Relaxed point defects in Ta2ZrO7 (Cm)

Each is one defect in a periodic cell, named by the atoms that it adds and removes. Nearby atoms may have rearranged, and its site needn't be the most stable one. Unless it was free, the lattice is the bulk crystal's, which may come from another functional.

One interstitial H atom (HO63Ta18Zr9, atomic moments summing to 0.5 μB), loosely relaxed in r2SCAN:
91
Lattice="0 11.5909 0 -10.4363 5.7954 -0.0725 -6.0523 0 10.5018" pbc="T T T"
O -6.056 3.862 -0.03
Ta -6.619 5.797 -0.01
O -10.446 7.726 -0.031
O -6.059 7.725 -0.035
Ta -6.618 9.661 -0.013
O -10.444 11.589 -0.036
O -6.054 11.59 -0.025
Ta -6.619 13.527 -0.009
O -10.452 15.453 -0.035
O -8.48 5.786 0.093
O -8.478 9.651 0.086
O -8.479 13.52 0.091
O -3.746 3.864 1.829
O -3.753 7.724 1.821
O -3.743 11.578 1.823
O -10.691 5.791 1.945
O -6.415 5.796 1.917
O -10.68 9.656 1.948
O -6.405 9.658 1.912
O -10.696 13.519 1.941
O -6.413 13.525 1.919
Ta -10.458 13.515 3.749
Zr -3.841 3.86 3.806
Ta -10.456 5.785 3.753
Zr -6.607 5.793 3.835
Zr -3.844 7.724 3.798
Ta -10.449 9.652 3.756
Zr -6.602 9.658 3.83
Zr -3.843 11.588 3.802
Zr -6.607 13.522 3.835
O -4.385 1.928 3.899
O -8.577 5.773 3.914
O -4.388 5.792 3.901
O -8.571 9.64 3.923
O -4.386 9.655 3.903
O -8.579 13.51 3.904
O -6.094 3.861 4.349
O -10.381 7.717 4.32
O -6.096 7.725 4.347
O -10.382 11.582 4.311
O -6.094 11.59 4.346
O -10.387 15.444 4.31
O -12.376 5.788 4.383
O -12.369 9.648 4.386
O -12.378 13.512 4.381
O -4.132 3.866 6.131
O -4.141 7.729 6.129
O -4.138 11.58 6.128
O -6.159 1.93 6.209
O -10.293 5.784 6.178
O -6.171 5.791 6.208
O -10.268 9.655 6.2
O -6.19 9.658 6.202
O -10.296 13.516 6.174
O -8.033 3.853 6.38
O -8.036 7.696 6.369
O -8.035 11.62 6.375
O -12.002 7.721 6.53
O -12 11.587 6.522
O -12.002 15.447 6.533
Ta -9.894 3.85 6.571
Ta -6.053 3.862 6.635
Zr -12.647 5.787 6.638
Ta -9.894 7.711 6.569
Ta -6.059 7.726 6.629
Zr -12.643 9.653 6.636
Ta -9.891 11.588 6.575
Ta -6.055 11.59 6.632
Zr -12.65 13.516 6.636
O -9.981 3.852 8.377
O -9.99 7.676 8.375
H -8.064 9.632 8.398
O -9.987 11.609 8.376
O -5.909 3.861 8.461
O -5.906 7.724 8.457
O -5.9 11.591 8.459
O -12.727 5.789 8.565
O -12.713 9.665 8.563
O -12.717 13.517 8.565
O -8.035 3.868 10.27
O -8.037 7.725 10.267
O -10.391 9.653 10.336
O -8.036 11.601 10.267
O -10.396 5.788 10.354
Ta -9.882 7.718 10.449
O -10.393 13.52 10.358
Ta -9.88 3.857 10.457
Ta -6.063 3.864 10.488
Ta -6.063 7.728 10.482
Ta -9.882 11.585 10.454
Ta -6.062 11.592 10.485

One interstitial H atom (HO168Ta48Zr24, charge +1), loosely relaxed in r2SCAN:
241
Lattice="6.0523 -7.7272 -10.5018 6.0523 7.7272 -10.5018 14.8202 0 10.6467" pbc="T T T"
O 11.492 0.001 -18.957
O 13.925 0 -17.288
Ta 12.082 0 -17.082
Zr 15.943 0.001 -17.108
O 12.16 -1.924 -16.599
O 12.161 1.925 -16.598
O 10.135 0.001 -16.539
O 12.276 0 -14.834
O 16.36 0 -14.739
O 14.506 -1.913 -14.573
O 14.506 1.913 -14.573
O 10.548 -1.921 -14.391
Ta 12.654 -1.944 -14.351
O 10.548 1.922 -14.391
Ta 12.654 1.944 -14.352
Zr 9.9 -3.859 -14.285
Zr 9.876 0 -14.282
O 20.986 0 -14.33
Zr 9.9 3.86 -14.286
O 12.576 -1.907 -12.549
O 16.633 -1.927 -12.475
O 22.999 0.001 -12.466
O 12.576 1.907 -12.549
O 16.634 1.927 -12.475
O 9.815 -3.857 -12.361
O 9.807 0 -12.359
O 9.815 3.859 -12.361
O 24.981 -0.001 -10.707
O 12.151 -3.863 -10.58
O 14.515 -1.933 -10.65
O 12.149 0 -10.567
O 14.515 1.934 -10.65
O 12.151 3.863 -10.58
O 6.054 -5.814 -10.457
O 10.443 -5.796 -10.461
Ta 6.057 -3.866 -10.51
O 6.053 -1.938 -10.505
O 10.445 -1.93 -10.456
Ta 12.672 -1.931 -10.464
O 10.445 1.931 -10.456
Ta 12.672 1.931 -10.464
Ta 6.057 3.863 -10.509
O 6.056 5.813 -10.456
O 10.443 5.797 -10.46
Ta 9.882 -3.861 -10.434
Ta 16.491 -1.931 -10.44
Ta 20.322 -1.928 -10.358
Ta 9.877 0.001 -10.428
O 16.487 0.001 -10.422
Ta 23.139 0 -10.408
Ta 16.491 1.933 -10.44
Ta 20.322 1.93 -10.358
Ta 9.882 3.863 -10.434
O 8.018 -3.871 -10.332
O 18.461 -1.924 -10.267
O 8.014 0.001 -10.328
O 20.937 0.001 -10.346
O 18.461 1.926 -10.267
O 8.018 3.87 -10.332
O 12.749 -5.795 -8.597
O 12.749 -1.934 -8.595
O 12.749 1.934 -8.595
O 12.749 5.796 -8.597
O 5.811 -3.853 -8.48
O 10.068 -3.862 -8.508
O 5.811 0 -8.489
O 10.066 0.001 -8.504
O 23.517 0.004 -8.523
O 5.811 3.852 -8.479
O 10.068 3.863 -8.508
O 16.25 -1.933 -8.413
O 20.5 -1.916 -8.429
H 25.316 0.008 -8.412
O 16.25 1.935 -8.413
O 20.501 1.916 -8.429
Ta 6.036 -3.849 -6.669
Ta 6.039 0 -6.677
Ta 6.036 3.849 -6.668
Zr 12.652 -5.796 -6.62
Ta 16.475 -5.796 -6.598
Zr 9.884 -3.863 -6.59
Zr 12.643 -1.933 -6.618
Ta 16.466 -1.934 -6.6
Zr 9.885 0.001 -6.585
Zr 23.063 0.001 -6.552
Zr 12.643 1.934 -6.618
Ta 16.467 1.935 -6.6
Zr 9.884 3.864 -6.59
Zr 12.652 5.797 -6.62
Ta 16.475 5.797 -6.598
O 7.909 -3.878 -6.496
O 12.096 -3.867 -6.521
Zr 20.308 -1.934 -6.512
O 22.526 -1.929 -6.491
O 7.911 0 -6.498
O 12.099 0.001 -6.522
Zr 20.309 1.935 -6.513
O 22.526 1.93 -6.488
O 7.909 3.878 -6.496
O 12.096 3.868 -6.521
O 18.342 -1.934 -6.422
O 18.342 1.934 -6.422
O 10.388 -5.799 -6.089
O 6.105 -1.933 -6.112
O 10.392 -1.932 -6.079
O 6.105 1.933 -6.112
O 10.392 1.933 -6.079
O 10.388 5.801 -6.089
O 14.555 -5.8 -5.969
O 4.119 -3.877 -6.041
O 16.54 -3.866 -6.035
O 20.833 -3.862 -6.01
O 14.55 -1.936 -5.972
O 4.123 0 -6.048
O 16.535 0 -6.038
O 20.825 0 -6.009
O 14.55 1.937 -5.972
O 4.119 3.877 -6.041
O 16.54 3.867 -6.034
O 20.833 3.863 -6.01
O 14.555 5.801 -5.969
O 12.356 -5.801 -4.297
O 12.357 -1.936 -4.298
O 12.356 1.937 -4.298
O 12.356 5.802 -4.297
O 16.642 -5.797 -4.164
O 6.206 -3.863 -4.233
O 10.308 -3.868 -4.22
O 22.796 -3.856 -4.228
O 16.636 -1.933 -4.165
O 6.199 0 -4.239
O 10.316 0 -4.216
O 22.785 0 -4.237
O 16.636 1.934 -4.165
O 6.206 3.864 -4.233
O 10.308 3.868 -4.22
O 22.796 3.858 -4.228
O 16.642 5.797 -4.164
O 20.754 -1.933 -4.145
O 20.754 1.933 -4.144
O 18.897 -3.863 -3.973
O 8.457 -1.931 -4.045
O 18.893 0 -3.977
O 8.457 1.932 -4.045
O 18.897 3.863 -3.972
O 4.49 -1.933 -3.893
O 4.49 1.933 -3.893
Ta 10.441 -5.797 -3.794
O 14.928 -3.868 -3.817
Ta 17.038 -3.865 -3.777
Ta 6.603 -1.928 -3.846
Ta 10.44 -1.932 -3.789
Zr 3.85 0 -3.786
O 14.923 0 -3.823
Ta 17.031 0 -3.785
Ta 6.603 1.928 -3.846
Ta 10.44 1.933 -3.789
O 14.928 3.869 -3.817
Ta 17.038 3.865 -3.777
Ta 10.441 5.797 -3.794
Zr 14.284 -5.798 -3.712
Ta 20.875 -3.862 -3.719
Zr 14.283 -1.934 -3.718
Ta 20.865 0 -3.716
Zr 14.283 1.935 -3.718
Ta 20.875 3.862 -3.719
Zr 14.284 5.798 -3.712
O 16.954 -3.877 -1.971
O 6.515 -1.928 -2.043
O 10.589 -1.932 -1.968
O 16.949 0 -1.98
O 6.515 1.929 -2.043
O 10.589 1.933 -1.968
O 16.954 3.878 -1.971
O 21.027 -3.888 -1.895
O 3.713 0 -1.854
O 21.028 0 -1.897
O 21.027 3.887 -1.895
O 14.225 -5.829 -1.781
O 14.203 -1.939 -1.791
O 14.203 1.941 -1.791
O 14.226 5.829 -1.781
O 8.462 -1.931 -0.15
O 8.462 1.931 -0.15
O 18.905 -3.871 -0.084
O 6.091 0 -0.081
O 18.901 -0.001 -0.088
O 18.905 3.872 -0.084
O 16.559 -5.804 0.032
Ta 6.62 -1.932 0.034
O 16.538 -1.932 -0.01
Ta 6.62 1.932 0.034
O 16.539 1.933 -0.011
O 16.56 5.806 0.035
O 10.44 -3.864 0.076
O 14.835 -3.872 0.116
Ta 17.062 -3.86 0.105
Ta 10.438 -1.931 0.064
Ta 14.264 -1.932 0.132
Ta 3.83 0.001 0.069
O 10.438 0.001 0.077
O 14.828 0.001 0.112
Ta 17.056 0 0.092
Ta 20.873 -0.002 0.133
Ta 10.438 1.932 0.064
Ta 14.264 1.934 0.132
O 20.872 1.938 0.141
O 10.441 3.865 0.076
O 14.836 3.874 0.116
Ta 17.061 3.86 0.105
O 12.405 -1.931 0.242
O 1.958 0.002 0.236
O 12.405 1.933 0.242
O 17.145 -3.848 1.977
O 4.063 0.001 1.99
O 17.137 0.001 1.965
O 17.146 3.846 1.977
O 10.198 -1.93 2.092
O 14.465 -1.939 2.058
O 10.198 1.931 2.092
O 14.465 1.942 2.058
Zr 17.044 0 3.937
Zr 17.032 -3.863 3.952
Zr 14.27 -1.94 3.97
O 16.488 -1.93 4.048
O 6.037 0 3.971
Zr 14.27 1.941 3.97
O 16.488 1.931 4.048
Zr 17.032 3.863 3.952
O 12.302 -1.933 4.073
O 12.302 1.933 4.073
O 10.5 0 4.473
O 14.774 0.001 4.495
O 16.753 0 6.247
O 14.704 -1.932 6.338
O 14.704 1.933 6.338
O 12.847 0 6.542
Ta 10.983 0 6.727
Ta 14.83 0 6.712
O 15.059 -0.001 8.556
Ta 14.854 -0.002 10.478

One interstitial H atom (HO168Ta48Zr24, charge -1), loosely relaxed in r2SCAN:
241
Lattice="6.0523 -7.7272 -10.5018 6.0523 7.7272 -10.5018 14.8202 0 10.6467" pbc="T T T"
Ta 12.098 -0.015 -20.963
O 11.862 -0.032 -18.953
Ta 12.118 -0.061 -17.122
O 13.99 0.023 -17.052
Zr 15.956 0.008 -17.083
O 12.185 -1.977 -16.646
O 12.166 1.913 -16.605
O 10.178 -0.038 -16.536
O 12.272 -0.009 -14.778
O 14.561 -1.721 -14.68
O 16.476 0.03 -14.73
O 14.537 1.907 -14.543
O 10.643 -2.009 -14.362
O 10.553 1.894 -14.374
Ta 12.667 1.86 -14.353
Zr 9.903 -3.902 -14.32
Zr 9.999 -0.077 -14.28
O 20.979 -0.008 -14.323
Zr 9.918 3.819 -14.286
Ta 12.787 -2.158 -14.203
O 16.608 -1.918 -12.475
O 12.505 -1.636 -12.475
O 23.003 -0.006 -12.466
O 12.579 1.88 -12.537
O 16.65 1.942 -12.464
O 9.818 -3.883 -12.378
O 9.806 -0.014 -12.352
O 9.807 3.861 -12.358
O 12.149 -3.85 -10.614
O 14.504 -1.938 -10.635
O 24.943 -0.011 -10.558
O 14.512 1.929 -10.645
O 12.138 3.866 -10.584
O 6.043 -5.81 -10.484
O 10.443 -5.795 -10.462
Ta 9.874 -3.859 -10.454
Ta 12.655 -1.915 -10.478
O 12.121 0.027 -10.478
O 10.431 1.941 -10.457
Ta 12.662 1.936 -10.47
O 10.441 5.797 -10.451
O 10.429 -1.93 -10.448
Ta 16.471 -1.931 -10.449
Ta 20.302 -1.939 -10.361
Ta 9.872 0.007 -10.432
O 16.48 -0.001 -10.421
O 20.872 -0.008 -10.377
Ta 23.1 -0.01 -10.38
Ta 16.48 1.931 -10.442
Ta 20.308 1.924 -10.356
Ta 9.869 3.867 -10.434
O 16.482 3.864 -10.416
O 8.014 -3.87 -10.34
O 18.444 -1.935 -10.265
O 8.008 -0.003 -10.319
O 18.449 1.929 -10.25
O 8.008 3.859 -10.327
O 12.746 -5.774 -8.604
O 12.739 -1.922 -8.592
O 12.76 1.979 -8.592
O 12.755 5.782 -8.6
O 5.821 -3.886 -8.476
O 10.075 -3.873 -8.523
O 5.802 -0.035 -8.484
O 10.045 0.012 -8.498
O 23.172 -0.013 -8.51
O 5.81 3.838 -8.489
O 10.061 3.87 -8.505
O 16.252 -1.936 -8.41
O 20.497 -1.945 -8.433
O 16.253 1.926 -8.406
O 20.508 1.923 -8.428
Ta 6.051 -3.903 -6.659
Ta 6.034 -0.034 -6.67
Ta 6.029 3.836 -6.664
Zr 12.658 -5.784 -6.621
Ta 16.476 -5.8 -6.599
Zr 9.899 -3.858 -6.604
Zr 12.654 -1.919 -6.624
Ta 16.477 -1.937 -6.599
Zr 9.88 0.007 -6.583
Zr 12.65 1.94 -6.622
Ta 16.48 1.925 -6.595
Zr 9.88 3.87 -6.589
Zr 12.652 5.795 -6.622
Ta 16.476 5.793 -6.597
O 7.93 -3.876 -6.504
O 12.111 -3.852 -6.534
Zr 20.325 -1.941 -6.512
O 22.531 -1.945 -6.458
O 7.911 -0.039 -6.505
O 12.101 0.01 -6.527
Zr 23.102 -0.017 -6.522
Zr 20.332 1.916 -6.508
O 7.912 3.81 -6.482
O 12.099 3.866 -6.514
O 18.354 -1.933 -6.423
O 18.359 1.922 -6.424
O 22.548 1.914 -6.444
O 10.416 -5.785 -6.087
O 6.11 -1.966 -6.092
O 10.402 -1.926 -6.084
O 6.088 1.882 -6.141
O 10.397 1.94 -6.077
O 4.088 3.841 -6.09
O 10.42 5.801 -6.1
O 14.564 -5.795 -5.971
O 4.122 -3.888 -6.041
O 16.55 -3.869 -6.036
O 20.817 -3.879 -6.01
O 14.561 -1.932 -5.97
O 4.11 -0.048 -6.04
O 16.551 -0.006 -6.035
O 20.845 -0.013 -5.992
O 14.559 1.926 -5.971
O 20.837 3.847 -6.001
O 16.549 3.858 -6.036
O 14.56 5.785 -5.97
O 6.082 3.764 -4.373
O 12.38 -5.75 -4.304
O 12.368 -1.926 -4.295
O 12.359 1.944 -4.292
O 12.359 5.781 -4.301
O 16.644 -5.802 -4.163
O 6.211 -3.897 -4.235
O 10.326 -3.853 -4.229
O 22.788 -3.872 -4.241
O 16.65 -1.937 -4.165
O 6.199 -0.024 -4.242
O 10.335 0.002 -4.219
O 22.843 -0.05 -4.206
O 16.649 1.924 -4.168
O 22.806 3.85 -4.222
O 10.278 3.876 -4.217
O 16.645 5.789 -4.166
O 20.759 -1.947 -4.143
O 8.459 1.875 -4.067
O 20.779 1.913 -4.139
O 18.898 -3.874 -3.97
O 8.465 -1.936 -4.042
O 18.916 -0.009 -3.959
O 18.903 3.844 -3.969
O 4.498 -1.967 -3.884
Ta 6.604 -1.966 -3.856
O 4.473 1.885 -3.889
Ta 10.452 -5.784 -3.789
O 14.935 -3.865 -3.821
Ta 17.041 -3.869 -3.775
Ta 10.444 -1.927 -3.794
Zr 3.845 -0.04 -3.776
O 14.937 -0.004 -3.822
Ta 17.061 -0.007 -3.778
Ta 6.604 1.902 -3.845
Ta 10.435 1.942 -3.795
O 14.932 3.855 -3.824
Ta 17.045 3.856 -3.786
Ta 10.423 5.815 -3.802
Zr 14.291 -5.797 -3.711
Ta 20.88 -3.879 -3.714
Zr 14.291 -1.932 -3.713
Ta 20.921 -0.018 -3.714
Zr 14.287 1.924 -3.714
Ta 20.89 3.848 -3.711
Zr 14.279 5.786 -3.716
H 7.629 4.284 -2.829
O 16.953 -3.872 -1.969
O 6.52 -1.942 -2.046
O 10.59 -1.934 -1.968
O 16.956 -0.01 -1.973
O 6.488 1.873 -2.041
O 10.58 1.935 -1.972
O 16.948 3.857 -1.98
O 21.026 -3.883 -1.892
O 21.041 -0.02 -1.891
O 21.029 3.847 -1.891
O 14.2 -5.802 -1.781
O 14.199 -1.939 -1.783
O 3.751 -0.024 -1.847
O 14.195 1.92 -1.786
O 14.199 5.788 -1.787
O 8.458 -1.934 -0.153
O 8.453 1.935 -0.157
O 18.892 -3.877 -0.073
O 6.096 -0.001 -0.06
O 18.892 -0.011 -0.077
O 18.889 3.855 -0.084
O 16.53 -5.805 0.008
Ta 6.61 -1.932 0.028
O 16.53 -1.941 0.003
Ta 6.607 1.939 0.026
O 16.528 1.922 -0.005
O 16.528 5.787 0.001
O 14.823 -3.871 0.123
Ta 17.049 -3.874 0.111
Ta 20.868 -3.879 0.146
Ta 10.428 -1.932 0.059
Ta 14.257 -1.939 0.144
O 20.863 -1.948 0.147
Ta 3.822 0.002 0.078
O 10.424 0 0.077
O 14.823 -0.008 0.121
Ta 17.05 -0.01 0.107
Ta 20.87 -0.015 0.141
Ta 10.425 1.933 0.056
Ta 14.254 1.924 0.141
O 20.859 1.916 0.148
Ta 20.865 3.849 0.149
O 10.431 3.863 0.072
O 14.818 3.855 0.115
Ta 17.047 3.854 0.093
O 12.396 -1.931 0.246
O 1.96 -0.005 0.197
O 12.393 1.927 0.242
O 20.863 5.782 0.153
O 17.13 -3.874 1.983
O 4.042 0.004 2
O 17.128 -0.009 1.98
O 17.116 3.848 1.964
O 10.196 -1.929 2.093
O 14.45 -1.941 2.072
O 10.194 1.932 2.09
O 14.446 1.921 2.069
Zr 17.013 3.848 3.938
Zr 17.042 -3.881 3.964
Zr 14.273 -1.948 3.992
O 6.078 0.008 3.967
Zr 17.031 -0.019 3.962
Zr 14.269 1.911 3.99
O 12.301 -1.94 4.079
O 16.483 -1.95 4.052
O 12.299 1.919 4.078
O 16.477 1.912 4.05
O 10.491 -0.005 4.466
O 14.776 -0.019 4.5
O 16.739 -0.019 6.285
O 14.703 -1.947 6.366
O 14.702 1.916 6.362
O 12.842 -0.013 6.541
Ta 10.985 -0.008 6.733
Ta 14.825 -0.015 6.807
O 14.967 -0.012 8.625
